Relaxed structures from a DFT study of Ti6O11 (P-1)

They can include metastable forms and reference structures, such as a clean host or a free molecule. Learned potentials proposed many of the starting structures, and made any amorphous part.

A crystal (Ti6O11), relaxed in rev-vdW-DF2:
{"group": "P-1", "cell": {"a": 5.547, "b": 7.141, "c": 9.722, "alpha": 90.07, "beta": 100.19, "gamma": 108.48}, "sites": [["O", "2i", 0.015, 0.9056, 0.3901], ["O", "2i", 0.0584, 0.5704, 0.2569], ["O", "2i", 0.0981, 0.3581, 0.0225], ["O", "2i", 0.1198, 0.0136, 0.8922], ["O", "2i", 0.1858, 0.7989, 0.6459], ["O", "2i", 0.2118, 0.4553, 0.5335], ["O", "2i", 0.3353, 0.261, 0.2812], ["O", "2i", 0.3632, 0.9214, 0.1507], ["O", "2i", 0.4069, 0.6987, 0.9245], ["O", "2i", 0.4299, 0.3568, 0.7961], ["O", "2i", 0.4722, 0.1697, 0.5657], ["Ti", "2i", 0.179, 0.1935, 0.4353], ["Ti", "2i", 0.1816, 0.6973, 0.4397], ["Ti", "2i", 0.2284, 0.6368, 0.0883], ["Ti", "2i", 0.2325, 0.1421, 0.0823], ["Ti", "2i", 0.3083, 0.5722, 0.7411], ["Ti", "2i", 0.3127, 0.0751, 0.743]]}

A crystal (Ti6O11), relaxed in rev-vdW-DF2:
{"group": "C2/m", "cell": {"a": 9.871, "b": 3.748, "c": 20.972, "beta": 92.74}, "sites": [["O", "4i", 0.0497, 0, 0.1479], ["O", "4i", 0.0497, 0, 0.5566], ["O", "4i", 0.0593, 0, 0.2676], ["O", "4i", 0.0725, 0.5, 0.6546], ["O", "4i", 0.0915, 0.5, 0.93], ["O", "4i", 0.1324, 0, 0.0279], ["O", "4i", 0.1577, 0.5, 0.7932], ["O", "4i", 0.1627, 0, 0.3799], ["O", "4i", 0.1765, 0.5, 0.4802], ["O", "4i", 0.2068, 0, 0.7095], ["O", "4i", 0.2303, 0, 0.8782], ["Ti", "4i", 0.027, 0, 0.6464], ["Ti", "4i", 0.0525, 0, 0.9393], ["Ti", "4i", 0.0909, 0, 0.7959], ["Ti", "4i", 0.1391, 0, 0.4752], ["Ti", "4i", 0.2203, 0, 0.1084], ["Ti", "4i", 0.2424, 0, 0.2979]]}
